Relaxed surfaces of Hf3Sc4O12 (P-1)

Miller indices refer to the conventional cell with roughly a = 6.1 Å, b = 6.1 Å, c = 6.1 Å, alpha = 99.5°, beta = 99.5°, gamma = 99.5°. A slab's termination, or an adsorbate's site, needn't be the most stable one. Unless it was free, the lattice is the bulk crystal's, which may come from another functional.

A (111) slab (9 Hf, 36 O and 12 Sc atoms), relaxed in r2SCAN:
57
Lattice="9.3168 0 0 -4.6437 8.161 0 0 0 22.8914" pbc="T T F"
O 1.928 5.074 7.647
O -1.362 4.041 7.663
O -0.538 7.276 7.683
O 7.518 0.108 8.026
O 1.147 1.517 7.965
O 5.407 6.359 8.026
Sc -0.82 2.021 8.43
Hf 0.008 5.423 8.381
Hf 3.35 6.331 8.447
Sc -2.431 7.953 8.358
Sc 5.489 0.448 8.754
Sc 2.377 3.07 8.766
Hf 6.199 4.493 8.804
O 6.417 2.418 8.99
O 4.058 4.332 8.983
O 3.581 1.271 9.071
O 0.61 3.746 9.578
O 1.175 6.719 9.642
O -1.67 5.669 9.662
O -0.768 1.535 10.41
O 3.675 6.596 10.435
O -2.84 8.024 10.392
O 5.408 0.84 10.909
O 2.789 2.915 10.918
O 5.877 4.226 10.862
Hf 3.333 0.972 11.194
Sc 6.808 2.351 11.188
Sc 3.915 4.656 11.298
Hf 4.696 8.097 11.446
Sc 0.803 3.378 11.593
Sc -2.089 5.683 11.703
Hf 1.386 7.062 11.698
O -1.158 3.808 12.029
O 1.929 5.119 11.974
O -0.689 7.194 11.982
O 7.559 0.01 12.499
O 1.044 1.438 12.457
O 5.486 6.499 12.481
O 3.543 1.315 13.249
O 6.389 2.365 13.229
O 4.108 4.288 13.313
O 1.138 6.763 13.821
O 0.66 3.702 13.908
O -1.699 5.616 13.901
Hf -1.48 3.541 14.088
Sc 2.341 4.963 14.125
Sc -0.771 7.586 14.138
Hf 1.369 1.703 14.444
Sc 7.15 0.081 14.533
Hf 4.711 2.611 14.51
Sc 5.538 6.013 14.461
O -0.689 1.675 14.866
O 3.572 6.517 14.926
O -2.8 7.926 14.866
O 5.257 0.758 15.208
O 2.791 2.959 15.244
O 6.08 3.993 15.228

A (111) slab with OH added as an adsorbate (1 H, 9 Hf, 37 O and 12 Sc atoms, net moment 1 μB), relaxed in r2SCAN with the first 29 atoms held:
59
Lattice="9.3168 0 0 -4.6437 8.161 0 0 0 22.8914" pbc="T T F"
O -1.362 4.041 6.413
O 1.928 5.074 6.397
O -0.538 7.276 6.433
O 1.147 1.517 6.715
O 7.518 0.108 6.776
O 5.407 6.359 6.776
Hf 0.008 5.423 7.131
Sc -2.431 7.953 7.108
Sc -0.82 2.021 7.18
Hf 3.35 6.331 7.197
Sc 5.489 0.448 7.504
Sc 2.377 3.07 7.516
Hf 6.199 4.493 7.554
O 6.417 2.418 7.74
O 4.058 4.332 7.733
O 3.581 1.271 7.821
O 0.61 3.746 8.328
O -1.67 5.669 8.412
O 1.175 6.719 8.392
O -2.84 8.024 9.142
O -0.768 1.535 9.16
O 3.675 6.596 9.185
O 5.877 4.226 9.612
O 5.408 0.84 9.659
O 2.789 2.915 9.668
Hf 3.333 0.972 9.944
Sc 6.808 2.351 9.938
Sc 3.915 4.656 10.048
Hf 4.696 8.097 10.196
Sc 0.794 3.372 10.345
Hf 1.383 7.055 10.443
Sc -2.093 5.663 10.459
O 1.94 5.119 10.729
O -0.69 7.191 10.732
O -1.147 3.812 10.766
O 7.545 0.021 11.237
O 1.073 1.419 11.198
O 5.459 6.493 11.229
O 3.559 1.294 12.006
O 6.41 2.393 12.038
O 4.104 4.251 12.067
O 0.679 3.676 12.622
O -1.732 5.62 12.612
O 1.133 6.751 12.57
Hf -1.429 3.568 12.905
Sc 2.346 4.955 12.88
Sc -0.766 7.538 12.887
Hf 1.362 1.689 13.189
Hf 4.673 2.553 13.239
Sc 5.539 6.088 13.217
Sc 7.149 0.089 13.267
O -0.663 1.613 13.595
O -2.785 7.919 13.623
O 3.564 6.523 13.661
O 5.261 0.746 13.977
O 2.779 2.938 14.002
O 5.946 4.079 14.006
O -1.339 4.173 14.966
H -1.579 3.502 15.617

A (111) slab with OH added as an adsorbate (1 H, 9 Hf, 37 O and 12 Sc atoms, net moment 1 μB), relaxed in r2SCAN with the first 29 atoms held:
59
Lattice="9.3168 0 0 -4.6437 8.161 0 0 0 22.8914" pbc="T T F"
O -1.362 4.041 6.413
O 1.928 5.074 6.397
O -0.538 7.276 6.433
O 1.147 1.517 6.715
O 7.518 0.108 6.776
O 5.407 6.359 6.776
Hf 0.008 5.423 7.131
Sc -2.431 7.953 7.108
Sc -0.82 2.021 7.18
Hf 3.35 6.331 7.197
Sc 5.489 0.448 7.504
Sc 2.377 3.07 7.516
Hf 6.199 4.493 7.554
O 6.417 2.418 7.74
O 4.058 4.332 7.733
O 3.581 1.271 7.821
O 0.61 3.746 8.328
O -1.67 5.669 8.412
O 1.175 6.719 8.392
O -2.84 8.024 9.142
O -0.768 1.535 9.16
O 3.675 6.596 9.185
O 5.877 4.226 9.612
O 5.408 0.84 9.659
O 2.789 2.915 9.668
Hf 3.333 0.972 9.944
Sc 6.808 2.351 9.938
Sc 3.915 4.656 10.048
Hf 4.696 8.097 10.196
Sc 0.801 3.384 10.34
Sc -2.092 5.689 10.447
Hf 1.376 7.079 10.451
O 1.922 5.127 10.728
O -0.691 7.182 10.706
O -1.163 3.799 10.785
O 7.57 0.03 11.249
O 1.064 1.443 11.193
O 5.467 6.482 11.221
O 3.562 1.283 12.038
O 6.366 2.374 11.982
O 4.075 4.29 12.069
O -1.714 5.612 12.626
O 1.15 6.805 12.553
O 0.656 3.707 12.661
Hf -1.492 3.539 12.84
Sc 2.294 4.996 12.873
Sc -0.806 7.502 12.957
Hf 1.374 1.7 13.182
Hf 4.678 2.664 13.238
Sc 5.527 6.017 13.208
Sc 7.21 0.065 13.29
O -0.685 1.68 13.601
O -2.87 7.918 13.597
O 3.57 6.502 13.684
O 5.414 0.878 14.042
O 2.786 2.938 14.02
O 6.067 4.021 13.966
O -0.182 7.271 14.964
H -0.564 7.86 15.627

A (111) slab with OH added as an adsorbate (1 H, 9 Hf, 37 O and 12 Sc atoms, net moment 1 μB), relaxed in r2SCAN with the first 29 atoms held:
59
Lattice="9.3168 0 0 -4.6437 8.161 0 0 0 22.8914" pbc="T T F"
O -1.362 4.041 6.413
O 1.928 5.074 6.397
O -0.538 7.276 6.433
O 1.147 1.517 6.715
O 7.518 0.108 6.776
O 5.407 6.359 6.776
Hf 0.008 5.423 7.131
Sc -2.431 7.953 7.108
Sc -0.82 2.021 7.18
Hf 3.35 6.331 7.197
Sc 5.489 0.448 7.504
Sc 2.377 3.07 7.516
Hf 6.199 4.493 7.554
O 6.417 2.418 7.74
O 4.058 4.332 7.733
O 3.581 1.271 7.821
O 0.61 3.746 8.328
O -1.67 5.669 8.412
O 1.175 6.719 8.392
O -2.84 8.024 9.142
O -0.768 1.535 9.16
O 3.675 6.596 9.185
O 5.877 4.226 9.612
O 5.408 0.84 9.659
O 2.789 2.915 9.668
Hf 3.333 0.972 9.944
Sc 6.808 2.351 9.938
Sc 3.915 4.656 10.048
Hf 4.696 8.097 10.196
Sc 0.815 3.385 10.348
Sc -2.072 5.687 10.441
Hf 1.402 7.066 10.441
O 1.913 5.125 10.71
O -0.69 7.198 10.723
O -1.163 3.803 10.787
O 7.574 0.025 11.245
O 1.051 1.43 11.211
O 5.506 6.492 11.232
O 3.56 1.328 11.99
O 6.412 2.326 12.012
O 4.075 4.301 12.087
O 1.148 6.823 12.531
O 0.673 3.689 12.643
O -1.663 5.621 12.655
Hf -1.464 3.537 12.842
Sc 2.28 4.982 12.946
Sc -0.743 7.606 12.89
Hf 1.371 1.693 13.202
Sc 5.643 6.016 13.197
Sc 7.088 0.18 13.27
Hf 4.687 2.639 13.252
O -0.684 1.696 13.639
O 3.668 6.653 13.62
O -2.771 7.92 13.616
O 5.232 0.788 13.97
O 2.79 2.908 14.026
O 6.089 4.015 13.965
O 2.081 5.829 14.888
H 2.691 5.495 15.558

A (111) slab with OH added as an adsorbate (1 H, 9 Hf, 37 O and 12 Sc atoms, net moment 1 μB), relaxed in r2SCAN with the first 29 atoms held:
59
Lattice="9.3168 0 0 -4.6437 8.161 0 0 0 22.8914" pbc="T T F"
O -1.362 4.041 6.413
O 1.928 5.074 6.397
O -0.538 7.276 6.433
O 1.147 1.517 6.715
O 7.518 0.108 6.776
O 5.407 6.359 6.776
Hf 0.008 5.423 7.131
Sc -2.431 7.953 7.108
Sc -0.82 2.021 7.18
Hf 3.35 6.331 7.197
Sc 5.489 0.448 7.504
Sc 2.377 3.07 7.516
Hf 6.199 4.493 7.554
O 6.417 2.418 7.74
O 4.058 4.332 7.733
O 3.581 1.271 7.821
O 0.61 3.746 8.328
O -1.67 5.669 8.412
O 1.175 6.719 8.392
O -2.84 8.024 9.142
O -0.768 1.535 9.16
O 3.675 6.596 9.185
O 5.877 4.226 9.612
O 5.408 0.84 9.659
O 2.789 2.915 9.668
Hf 3.333 0.972 9.944
Sc 6.808 2.351 9.938
Sc 3.915 4.656 10.048
Hf 4.696 8.097 10.196
Sc 0.783 3.349 10.359
Hf 1.389 7.06 10.438
Sc -2.092 5.64 10.466
O 1.928 5.135 10.714
O -0.683 7.19 10.724
O -1.186 3.77 10.83
O 7.549 0.042 11.238
O 1.116 1.385 11.175
O 5.455 6.477 11.224
O 3.57 1.302 12.038
O 4.063 4.253 12.047
O 6.386 2.361 12.07
O 0.76 3.63 12.522
O -1.708 5.65 12.576
O 1.151 6.777 12.585
Sc -0.772 7.517 12.844
Sc 2.301 4.964 12.881
Hf -1.338 3.63 13.072
Hf 1.429 1.678 13.17
Sc 5.572 6.052 13.217
Sc 7.278 0.055 13.276
Hf 4.674 2.705 13.279
O -0.61 1.581 13.536
O -2.745 7.902 13.635
O 3.604 6.494 13.673
O 5.422 0.865 13.936
O 2.796 2.952 14.045
O 6.023 4.087 13.972
O -0.503 4.273 14.783
H -1.029 4.399 15.575

A (111) slab with OH added as an adsorbate (1 H, 9 Hf, 37 O and 12 Sc atoms, net moment 1 μB), relaxed in HSE06+D4 with the first 29 atoms held:
59
Lattice="9.3168 0 0 -4.6437 8.161 0 0 0 22.8914" pbc="T T F"
O -1.362 4.041 6.413
O 1.928 5.074 6.397
O -0.538 7.276 6.433
O 1.147 1.517 6.715
O 7.518 0.108 6.776
O 5.407 6.359 6.776
Hf 0.008 5.423 7.131
Sc -2.431 7.953 7.108
Sc -0.82 2.021 7.18
Hf 3.35 6.331 7.197
Sc 5.489 0.448 7.504
Sc 2.377 3.07 7.516
Hf 6.199 4.493 7.554
O 6.417 2.418 7.74
O 4.058 4.332 7.733
O 3.581 1.271 7.821
O 0.61 3.746 8.328
O -1.67 5.669 8.412
O 1.175 6.719 8.392
O -2.84 8.024 9.142
O -0.768 1.535 9.16
O 3.675 6.596 9.185
O 5.877 4.226 9.612
O 5.408 0.84 9.659
O 2.789 2.915 9.668
Hf 3.333 0.972 9.944
Sc 6.808 2.351 9.938
Sc 3.915 4.656 10.048
Hf 4.696 8.097 10.196
Sc 0.818 3.386 10.334
Sc -2.069 5.684 10.425
Hf 1.404 7.066 10.426
O 1.919 5.123 10.701
O -0.689 7.197 10.711
O -1.158 3.803 10.767
O 7.571 0.023 11.233
O 1.054 1.434 11.191
O 5.513 6.489 11.214
O 3.558 1.321 11.976
O 6.41 2.343 11.982
O 4.072 4.298 12.065
O 1.149 6.82 12.508
O 0.676 3.683 12.616
O -1.664 5.62 12.627
Hf -1.46 3.538 12.814
Sc 2.278 4.976 12.91
Sc -0.739 7.602 12.855
Sc 7.091 0.163 13.241
Hf 1.374 1.689 13.175
Hf 4.69 2.64 13.218
Sc 5.651 6.017 13.165
O -0.685 1.691 13.597
O 3.668 6.643 13.586
O -2.765 7.915 13.581
O 5.244 0.786 13.924
O 6.091 4.021 13.927
O 2.792 2.906 13.989
O 2.115 5.841 14.845
H 2.734 5.522 15.51

A (111) slab (9 Hf, 36 O and 12 Sc atoms), relaxed in HSE06+D4 with the first 29 atoms held:
57
Lattice="9.3168 0 0 -4.6437 8.161 0 0 0 22.8914" pbc="T T F"
O -1.362 4.041 6.413
O 1.928 5.074 6.397
O -0.538 7.276 6.433
O 1.147 1.517 6.715
O 7.518 0.108 6.776
O 5.407 6.359 6.776
Hf 0.008 5.423 7.131
Sc -2.431 7.953 7.108
Sc -0.82 2.021 7.18
Hf 3.35 6.331 7.197
Sc 5.489 0.448 7.504
Sc 2.377 3.07 7.516
Hf 6.199 4.493 7.554
O 6.417 2.418 7.74
O 4.058 4.332 7.733
O 3.581 1.271 7.821
O 0.61 3.746 8.328
O -1.67 5.669 8.412
O 1.175 6.719 8.392
O -2.84 8.024 9.142
O -0.768 1.535 9.16
O 3.675 6.596 9.185
O 5.877 4.226 9.612
O 5.408 0.84 9.659
O 2.789 2.915 9.668
Hf 3.333 0.972 9.944
Sc 6.808 2.351 9.938
Sc 3.915 4.656 10.048
Hf 4.696 8.097 10.196
Sc 0.806 3.378 10.33
Sc -2.088 5.681 10.437
Hf 1.387 7.06 10.434
O 1.934 5.117 10.713
O -0.689 7.194 10.721
O -1.154 3.808 10.762
O 7.556 0.007 11.237
O 1.047 1.443 11.188
O 5.492 6.494 11.213
O 3.541 1.309 11.988
O 6.39 2.375 11.955
O 4.104 4.283 12.042
O 0.665 3.698 12.635
O -1.7 5.617 12.624
O 1.14 6.759 12.551
Hf -1.476 3.543 12.812
Sc 2.343 4.961 12.843
Sc -0.767 7.581 12.856
Hf 1.374 1.701 13.169
Hf 4.716 2.611 13.233
Sc 5.544 6.014 13.178
Sc 7.154 0.069 13.253
O -0.687 1.672 13.579
O 3.575 6.511 13.636
O -2.794 7.922 13.582
O 5.268 0.755 13.915
O 6.081 4 13.941
O 2.794 2.96 13.96

A (111) slab with OH added as an adsorbate (1 H, 9 Hf, 37 O and 12 Sc atoms, net moment 1 μB), relaxed in HSE06+D4 with the first 29 atoms held:
59
Lattice="9.3168 0 0 -4.6437 8.161 0 0 0 22.8914" pbc="T T F"
O -1.362 4.041 6.413
O 1.928 5.074 6.397
O -0.538 7.276 6.433
O 1.147 1.517 6.715
O 7.518 0.108 6.776
O 5.407 6.359 6.776
Hf 0.008 5.423 7.131
Sc -2.431 7.953 7.108
Sc -0.82 2.021 7.18
Hf 3.35 6.331 7.197
Sc 5.489 0.448 7.504
Sc 2.377 3.07 7.516
Hf 6.199 4.493 7.554
O 6.417 2.418 7.74
O 4.058 4.332 7.733
O 3.581 1.271 7.821
O 0.61 3.746 8.328
O -1.67 5.669 8.412
O 1.175 6.719 8.392
O -2.84 8.024 9.142
O -0.768 1.535 9.16
O 3.675 6.596 9.185
O 5.877 4.226 9.612
O 5.408 0.84 9.659
O 2.789 2.915 9.668
Hf 3.333 0.972 9.944
Sc 6.808 2.351 9.938
Sc 3.915 4.656 10.048
Hf 4.696 8.097 10.196
Sc 0.8 3.372 10.33
Sc -2.091 5.661 10.441
Hf 1.385 7.054 10.428
O -1.142 3.812 10.747
O 1.943 5.117 10.716
O -0.689 7.19 10.719
O 7.543 0.018 11.224
O 1.076 1.425 11.178
O 5.468 6.492 11.211
O 3.558 1.287 11.992
O 6.41 2.407 12.006
O 4.1 4.247 12.042
O 1.136 6.747 12.549
O 0.684 3.671 12.6
O -1.731 5.619 12.582
Sc 2.35 4.953 12.843
Hf -1.422 3.567 12.868
Sc -0.762 7.533 12.852
Sc 7.156 0.074 13.238
Hf 1.366 1.686 13.164
Hf 4.677 2.555 13.205
Sc 5.546 6.087 13.184
O -0.663 1.61 13.553
O 3.571 6.516 13.62
O -2.779 7.913 13.587
O 5.276 0.748 13.929
O 2.785 2.939 13.965
O 5.958 4.078 13.978
O -1.404 4.177 14.934
H -1.642 3.506 15.582
